Relaxed point defects in SrAgP (P63/mmc)

Each is one defect in a periodic cell, named by the atoms that it adds and removes. Nearby atoms may have rearranged, and its site needn't be the most stable one. Unless it was free, the lattice is the bulk crystal's, which may come from another functional.

One Ag vacancy (Ag19P20Sr20), relaxed in r2SCAN:
59
Lattice="-6.6111 -3.8169 -8.3212 -6.6111 -3.8169 8.3212 -22.0371 0 0" pbc="T T T"
Sr -24.232 -3.813 -8.309
Sr -6.617 -3.712 -4.255
Sr -24.232 -3.813 -4.173
Sr -19.832 -3.814 -4.162
Sr -15.437 -3.817 -4.152
Sr -11.016 -3.819 -4.163
Ag -24.218 -6.372 -2.116
Ag -19.835 -6.365 -2.089
Ag -15.449 -6.376 -2.096
Ag -11.021 -6.362 -2.062
Ag -28.645 -6.338 -2.113
P -26.437 -5.086 -2.09
P -22.032 -5.081 -2.077
P -17.632 -5.092 -2.08
P -13.233 -5.094 -2.07
P -8.819 -5.088 -2.081
Ag -8.838 -2.559 -2.065
Ag -13.224 -2.548 -2.072
Ag -4.41 -2.545 -2.098
P -19.826 -1.269 -2.071
P -15.421 -1.264 -2.084
P -11.021 -1.275 -2.081
P -6.621 -1.277 -2.091
P -2.208 -1.271 -2.08
Ag -17.607 -2.555 -2.044
Ag -22.034 -2.521 -2.048
Sr -26.443 -7.631 0.001
Sr -28.655 -3.823 -0.01
Sr -24.242 -3.817 -0.008
Sr -19.827 -3.815 0.004
Sr -4.404 -0.002 0.002
Sr -13.228 -7.529 0.095
Sr -15.336 -3.88 0.093
Sr -11.111 -3.867 0.093
P -33.023 -6.379 2.08
P -19.855 -6.368 2.08
P -15.46 -6.39 2.08
P -28.64 -6.349 2.08
P -24.233 -6.343 2.08
Ag -30.841 -5.085 2.08
Ag -26.443 -5.093 2.08
Ag -22.038 -5.078 2.08
Ag -17.647 -5.108 2.08
P -26.46 -2.562 2.08
P -17.614 -2.569 2.08
P -22.035 -2.538 2.08
P -13.22 -2.51 2.08
P -8.822 -2.542 2.08
Ag -24.256 -1.291 2.08
Ag -19.815 -1.281 2.08
Ag -15.426 -1.259 2.08
Ag -11.019 -1.251 2.08
Ag -6.617 -1.274 2.08
Sr -15.336 -3.88 4.067
Sr -11.111 -3.867 4.068
Sr -28.655 -3.823 4.17
Sr -24.242 -3.817 4.169
Sr -19.827 -3.815 4.157
Sr -15.437 -3.817 8.313
